Relaxed structures from a DFT study of the step N-H* + SiMe2(NMe2)2 → N-SiMe2(NMe2)* + HNMe2 on β-Si3N4(0001) with 6.0 NH2 and 6.0 NH per nm²

They can include metastable forms, forms that only their symmetry keeps from distorting, and reference structures, such as a clean host or a free molecule. Many lattices were held, and may come from another functional. Learned potentials proposed many of the starting structures, and made any amorphous part.

A slab (4 C, 56 H, 70 N and 46 Si atoms), relaxed in r2SCAN+rVV10 with the first 60 atoms held:
176
Lattice="13.1581 0 0 -6.5791 11.3953 0 0 0 23" pbc="T T F"
H 10.907 0.976 4.75
H 6.859 1.361 4.75
H 1.971 1.461 4.75
H 4.328 4.775 4.75
H 0.28 5.159 4.75
H 8.55 5.26 4.75
H -2.251 8.573 4.75
H 6.859 8.958 4.75
H 1.971 9.058 4.75
H 4.546 1.866 5.11
H -0.657 2.727 5.11
H 9.268 3.005 5.109
H -2.033 5.664 5.11
H 5.922 6.525 5.11
H 2.69 6.803 5.109
H 4.546 9.463 5.11
H -0.657 10.323 5.11
H -3.89 10.602 5.109
N 8.772 0 5.947
Si 10.487 0.212 5.947
Si 7.731 1.378 5.947
Si 1.52 2.207 5.947
N -0.203 2.392 5.947
N 4.609 2.426 5.947
N 8.752 2.779 5.947
N 2.193 3.798 5.947
Si 3.908 4.011 5.947
Si 1.152 5.177 5.947
Si 8.099 6.006 5.947
N -1.97 6.225 5.947
N 6.376 6.19 5.947
N 2.173 6.577 5.947
N -4.386 7.597 5.947
Si -2.672 7.809 5.947
Si 7.731 8.975 5.947
Si 1.52 9.804 5.947
N -0.203 9.989 5.947
N 4.609 10.023 5.947
N -4.406 10.375 5.947
N 4.386 0 7.399
N 10.985 1.02 7.399
N 1.97 1.372 7.399
N 6.782 1.406 7.399
Si 5.059 1.591 7.399
Si -1.152 2.42 7.399
Si 9.251 3.586 7.399
N -2.193 3.798 7.399
N 4.406 4.818 7.399
N 0.203 5.205 7.399
N 8.549 5.171 7.399
Si -1.52 5.39 7.399
Si 5.427 6.218 7.399
Si 2.672 7.384 7.399
N 4.386 7.597 7.399
N -2.173 8.617 7.399
N 1.97 8.969 7.399
N 6.782 9.003 7.399
Si 5.059 9.188 7.399
Si -1.152 10.017 7.399
Si -3.908 11.183 7.399
N -0.219 2.392 8.845
N 4.617 2.414 8.845
N 8.761 2.79 8.842
N -1.962 6.211 8.844
N 6.359 6.192 8.845
N 2.181 6.592 8.846
Si -2.664 7.797 8.85
N -0.219 9.987 8.843
N 4.617 10.009 8.846
N -4.4 10.389 8.844
Si 10.492 0.2 8.85
Si 7.739 1.388 8.851
Si 1.505 2.208 8.852
N 2.193 3.799 8.88
Si 3.914 3.998 8.851
Si 1.159 5.189 8.851
Si 8.085 6.007 8.85
N -4.386 7.597 8.879
Si 7.738 8.988 8.85
Si 1.505 9.802 8.857
N 2.193 11.392 8.878
N 10.991 1 10.303
N 1.952 1.376 10.305
N 6.797 1.419 10.301
Si 5.08 1.588 10.306
Si -1.163 2.406 10.307
Si 9.244 3.601 10.303
N 4.41 4.802 10.305
N 0.215 5.219 10.306
N 8.531 5.175 10.303
Si -1.506 5.381 10.304
Si 5.416 6.207 10.306
Si 2.667 7.402 10.306
N -2.167 8.599 10.303
N 1.943 8.971 10.32
N 6.795 9.017 10.306
Si 5.076 9.187 10.308
Si -1.166 10.009 10.301
Si -3.911 11.2 10.304
N 4.384 0.003 10.391
N 10.964 3.795 10.397
N 4.386 7.6 10.403
N -0.156 2.417 11.688
N 4.577 2.454 11.69
N 8.741 2.732 11.684
N -2.02 6.245 11.685
N 6.42 6.217 11.688
N 2.192 6.506 11.688
N -0.166 10.036 11.682
N 4.567 10.058 11.693
N -4.4 10.32 11.685
Si 10.47 0.235 11.767
Si 7.719 1.365 11.77
Si 1.538 2.204 11.77
Si 3.902 4.019 11.766
Si 1.145 5.151 11.766
Si 8.115 6.003 11.766
Si -2.684 7.818 11.76
Si 7.73 8.958 11.763
Si 1.525 9.817 11.786
N 8.772 0.002 11.921
N 2.197 3.793 11.93
N 8.772 7.592 11.926
H 2.978 6.405 12.335
H 4.182 1.821 12.385
H 9.498 2.689 12.367
H -0.497 3.092 12.373
H -2.445 5.612 12.364
H 6.087 6.902 12.367
H 4.185 9.42 12.388
H -3.641 10.273 12.367
H -0.508 10.723 12.356
H 1.791 7.926 12.993
N 10.888 1.157 13.163
N 6.754 1.264 13.187
N 2.1 1.373 13.178
N 4.334 4.933 13.173
N 0.142 5.092 13.171
N 8.676 5.174 13.175
N -2.227 8.723 13.159
H -1.239 8.935 13.23
N 1.949 8.918 13.19
N 6.732 8.89 13.173
H 1.79 0.419 13.307
H 8.362 4.222 13.311
H 5.317 5.136 13.299
H -0.531 5.84 13.28
H 6.086 9.655 13.313
H 11.855 1.371 13.358
H 6.118 2.003 13.443
H 7.204 0.805 13.972
H 10.35 0.964 13.995
H 2.022 1.908 14.034
H 3.916 4.588 14.028
H 0.649 4.931 14.032
H 8.613 5.713 14.029
H -2.597 8.367 14.031
H 7.236 8.682 14.025
H 4.454 10.399 14.785
H 4.604 8.647 14.906
Si 2.233 9.216 14.856
H -0.502 9.651 14.996
H 2.314 6.794 15.332
C 4.031 9.51 15.263
N 1.325 10.585 15.443
H -0.657 11.317 15.548
H 0.668 7.396 15.552
C 1.724 7.633 15.721
C -0.093 10.386 15.692
H 9.53 0.322 16.152
H 7.962 1.137 16.236
H 4.192 9.595 16.343
C 8.469 0.168 16.353
H -0.29 10.031 16.718
H 1.89 7.683 16.802
H 1.787 11.271 17.413

A slab (4 C, 56 H, 70 N and 46 Si atoms), relaxed in rev-vdW-DF2 with the first 60 atoms held:
176
Lattice="13.1581 0 0 -6.5791 11.3953 0 0 0 23" pbc="T T F"
H 10.907 0.976 4.75
H 6.859 1.361 4.75
H 1.971 1.461 4.75
H 4.328 4.775 4.75
H 0.28 5.159 4.75
H 8.55 5.26 4.75
H -2.251 8.573 4.75
H 6.859 8.958 4.75
H 1.971 9.058 4.75
H 4.546 1.866 5.11
H -0.657 2.727 5.11
H 9.268 3.005 5.109
H -2.033 5.664 5.11
H 5.922 6.525 5.11
H 2.69 6.803 5.109
H 4.546 9.463 5.11
H -0.657 10.323 5.11
H -3.89 10.602 5.109
N 8.772 0 5.947
Si 10.487 0.212 5.947
Si 7.731 1.378 5.947
Si 1.52 2.207 5.947
N -0.203 2.392 5.947
N 4.609 2.426 5.947
N 8.752 2.779 5.947
N 2.193 3.798 5.947
Si 3.908 4.011 5.947
Si 1.152 5.177 5.947
Si 8.099 6.006 5.947
N -1.97 6.225 5.947
N 6.376 6.19 5.947
N 2.173 6.577 5.947
N -4.386 7.597 5.947
Si -2.672 7.809 5.947
Si 7.731 8.975 5.947
Si 1.52 9.804 5.947
N -0.203 9.989 5.947
N 4.609 10.023 5.947
N -4.406 10.375 5.947
N 4.386 0 7.399
N 10.985 1.02 7.399
N 1.97 1.372 7.399
N 6.782 1.406 7.399
Si 5.059 1.591 7.399
Si -1.152 2.42 7.399
Si 9.251 3.586 7.399
N -2.193 3.798 7.399
N 4.406 4.818 7.399
N 0.203 5.205 7.399
N 8.549 5.171 7.399
Si -1.52 5.39 7.399
Si 5.427 6.218 7.399
Si 2.672 7.384 7.399
N 4.386 7.597 7.399
N -2.173 8.617 7.399
N 1.97 8.969 7.399
N 6.782 9.003 7.399
Si 5.059 9.188 7.399
Si -1.152 10.017 7.399
Si -3.908 11.183 7.399
Si 10.494 0.206 8.867
Si 7.732 1.386 8.867
Si 1.51 2.203 8.868
N -0.218 2.393 8.857
N 4.616 2.413 8.857
N 8.762 2.788 8.855
N 2.193 3.799 8.9
Si 3.916 4.005 8.868
Si 1.152 5.189 8.867
Si 8.089 6.002 8.867
N -1.964 6.21 8.857
N 6.36 6.194 8.857
N 2.182 6.591 8.859
N -4.386 7.597 8.898
Si -2.662 7.803 8.866
Si 7.731 8.986 8.866
Si 1.51 9.795 8.874
N -0.218 9.989 8.855
N 4.614 10.008 8.858
N -4.398 10.388 8.856
N 2.193 11.392 8.898
N 10.996 0.998 10.332
N 1.949 1.372 10.334
N 6.796 1.425 10.331
Si 5.073 1.595 10.332
Si -1.154 2.408 10.333
Si 9.241 3.591 10.329
N 4.415 4.801 10.335
N 0.214 5.224 10.335
N 8.527 5.17 10.332
Si -1.513 5.388 10.331
Si 5.424 6.21 10.332
Si 2.664 7.393 10.334
N -2.161 8.598 10.332
N 6.793 9.022 10.334
Si 5.069 9.193 10.333
Si -1.156 10.012 10.328
Si -3.913 11.19 10.33
N 4.385 0.003 10.415
N 10.964 3.795 10.421
N 4.385 7.6 10.428
N 1.937 8.967 10.352
N -0.159 2.42 11.735
N 4.579 2.449 11.739
N 8.746 2.735 11.733
N -2.021 6.239 11.733
N 6.415 6.22 11.736
N 2.196 6.508 11.738
N -0.172 10.041 11.731
N 4.563 10.051 11.74
N -4.394 10.322 11.732
Si 10.475 0.241 11.812
Si 7.71 1.368 11.816
Si 1.542 2.196 11.814
Si 3.908 4.024 11.811
Si 1.137 5.151 11.81
Si 8.117 5.995 11.81
Si -2.678 7.824 11.803
Si 7.722 8.959 11.806
Si 1.527 9.81 11.835
N 8.771 0.003 11.974
N 2.198 3.792 11.981
N 8.772 7.592 11.974
H 4.158 1.806 12.426
H 9.526 2.671 12.406
H -0.493 3.124 12.412
H -2.474 5.598 12.404
H 3.002 6.389 12.377
H 6.089 6.934 12.407
H 4.145 9.401 12.418
H -3.615 10.255 12.406
H -0.507 10.761 12.392
H 1.821 7.903 13.04
N 10.891 1.18 13.212
N 6.733 1.251 13.239
N 2.121 1.363 13.23
N 4.333 4.955 13.226
N 0.122 5.077 13.222
N 8.696 5.165 13.227
N -2.232 8.748 13.209
N 1.964 8.907 13.247
N 6.713 8.878 13.222
H 5.323 5.171 13.35
H -0.568 5.822 13.326
H -1.24 8.981 13.279
H 1.818 0.396 13.357
H 11.867 1.408 13.395
H 8.392 4.2 13.362
H 6.051 9.643 13.354
H 6.084 1.99 13.496
H 7.195 0.791 14.029
H 10.366 0.965 14.059
H 2.032 1.902 14.092
H 3.914 4.602 14.088
H 0.636 4.922 14.091
H 8.622 5.709 14.088
H -2.606 8.385 14.088
H 7.228 8.685 14.083
Si 2.23 9.209 14.928
H 4.463 10.409 14.877
H 4.616 8.643 15.006
H -0.522 9.597 15.119
H 2.339 6.777 15.432
C 4.034 9.513 15.355
N 1.301 10.582 15.518
H 0.667 7.36 15.619
H -0.703 11.287 15.633
C 1.723 7.616 15.802
C -0.114 10.363 15.793
H 9.512 0.356 16.19
H 7.918 1.143 16.319
C 8.451 0.176 16.419
H 4.181 9.601 16.446
H -0.291 10.029 16.839
H 1.874 7.687 16.893
H 1.802 11.272 17.489

A slab (4 C, 56 H, 70 N and 46 Si atoms), relaxed in PBEsol with the first 60 atoms held:
176
Lattice="13.1581 0 0 -6.5791 11.3953 0 0 0 23" pbc="T T F"
H 10.907 0.976 4.75
H 6.859 1.361 4.75
H 1.971 1.461 4.75
H 4.328 4.775 4.75
H 0.28 5.159 4.75
H 8.55 5.26 4.75
H -2.251 8.573 4.75
H 6.859 8.958 4.75
H 1.971 9.058 4.75
H 4.546 1.866 5.11
H -0.657 2.727 5.11
H 9.268 3.005 5.109
H -2.033 5.664 5.11
H 5.922 6.525 5.11
H 2.69 6.803 5.109
H 4.546 9.463 5.11
H -0.657 10.323 5.11
H -3.89 10.602 5.109
N 8.772 0 5.947
Si 10.487 0.212 5.947
Si 7.731 1.378 5.947
Si 1.52 2.207 5.947
N -0.203 2.392 5.947
N 4.609 2.426 5.947
N 8.752 2.779 5.947
N 2.193 3.798 5.947
Si 3.908 4.011 5.947
Si 1.152 5.177 5.947
Si 8.099 6.006 5.947
N -1.97 6.225 5.947
N 6.376 6.19 5.947
N 2.173 6.577 5.947
N -4.386 7.597 5.947
Si -2.672 7.809 5.947
Si 7.731 8.975 5.947
Si 1.52 9.804 5.947
N -0.203 9.989 5.947
N 4.609 10.023 5.947
N -4.406 10.375 5.947
N 4.386 0 7.399
N 10.985 1.02 7.399
N 1.97 1.372 7.399
N 6.782 1.406 7.399
Si 5.059 1.591 7.399
Si -1.152 2.42 7.399
Si 9.251 3.586 7.399
N -2.193 3.798 7.399
N 4.406 4.818 7.399
N 0.203 5.205 7.399
N 8.549 5.171 7.399
Si -1.52 5.39 7.399
Si 5.427 6.218 7.399
Si 2.672 7.384 7.399
N 4.386 7.597 7.399
N -2.173 8.617 7.399
N 1.97 8.969 7.399
N 6.782 9.003 7.399
Si 5.059 9.188 7.399
Si -1.152 10.017 7.399
Si -3.908 11.183 7.399
N 8.763 2.785 8.849
N -0.215 9.992 8.849
Si 10.493 0.207 8.86
Si 7.732 1.385 8.861
Si 1.511 2.204 8.861
N -0.216 2.397 8.851
N 4.612 2.414 8.852
N 2.193 3.8 8.899
Si 3.915 4.005 8.861
Si 1.152 5.187 8.862
Si 8.09 6.002 8.86
N -1.968 6.211 8.851
N 6.363 6.197 8.851
N 2.183 6.587 8.853
N -4.386 7.597 8.898
Si -2.663 7.804 8.86
Si 7.732 8.985 8.86
Si 1.511 9.796 8.869
N 4.61 10.01 8.851
N -4.397 10.384 8.85
N 2.194 11.392 8.897
N 11.007 1.001 10.318
N 1.947 1.364 10.32
N 6.789 1.43 10.318
Si 5.066 1.595 10.325
Si -1.15 2.415 10.325
Si 9.243 3.585 10.321
N 4.424 4.804 10.321
N 0.207 5.231 10.322
N 8.523 5.162 10.318
Si -1.52 5.389 10.323
Si 5.428 6.216 10.323
Si 2.666 7.388 10.326
N -2.154 8.6 10.317
N 1.937 8.96 10.339
N 6.786 9.029 10.319
Si 5.062 9.193 10.321
Si -1.152 10.016 10.318
Si -3.91 11.185 10.321
N 4.385 0.003 10.407
N 10.963 3.795 10.414
N 4.385 7.599 10.417
N -0.154 2.442 11.726
N 4.561 2.444 11.73
N 8.759 2.719 11.723
N -2.042 6.235 11.725
N 6.419 6.241 11.726
N 2.203 6.507 11.733
N 4.543 10.044 11.726
N -0.168 10.053 11.722
N -4.382 10.31 11.723
Si 10.47 0.241 11.786
Si 7.71 1.36 11.792
Si 1.547 2.203 11.79
Si 3.904 4.027 11.788
Si 1.138 5.152 11.789
Si 8.12 6 11.787
Si -2.685 7.827 11.78
Si 7.721 8.956 11.783
Si 1.53 9.808 11.815
N 8.771 0.001 11.956
N 2.198 3.797 11.963
N 8.77 7.593 11.959
H 3.03 6.33 12.342
H -0.453 10.839 12.339
H 4.054 1.808 12.376
H 9.574 2.579 12.354
H -0.439 3.214 12.361
H -2.577 5.603 12.354
H 6.139 7.018 12.357
H 4.046 9.4 12.363
H -3.57 10.166 12.356
H 1.891 7.891 12.978
N -2.236 8.789 13.147
H -1.257 9.101 13.135
H 1.915 0.346 13.195
N 6.71 1.221 13.187
N 10.898 1.212 13.15
N 2.151 1.343 13.167
H 11.873 1.511 13.236
H 8.484 4.146 13.201
N 4.34 4.991 13.164
N 0.087 5.066 13.162
N 8.725 5.142 13.164
H 5.324 5.277 13.193
H -0.664 5.766 13.167
N 1.997 8.901 13.209
N 6.676 8.867 13.163
H 5.956 9.595 13.205
H 5.998 1.921 13.389
H 7.154 0.781 14.001
H 10.447 0.99 14.037
H 2.004 1.806 14.064
H 4.01 4.629 14.06
H 0.559 4.995 14.064
H 8.599 5.613 14.06
H -2.535 8.434 14.056
H 7.162 8.759 14.055
H 4.43 10.484 14.805
Si 2.246 9.212 14.889
H 4.643 8.73 14.976
H -0.502 9.511 15.043
C 4.032 9.587 15.31
H 2.402 6.782 15.371
N 1.276 10.551 15.475
H -0.743 11.207 15.521
H 0.729 7.349 15.607
C -0.131 10.302 15.715
C 1.788 7.613 15.765
H 9.457 0.325 16.195
H 7.86 1.122 16.249
C 8.384 0.152 16.38
H 4.181 9.704 16.398
H -0.33 9.983 16.763
H 1.967 7.679 16.852
H 1.689 11.262 17.452
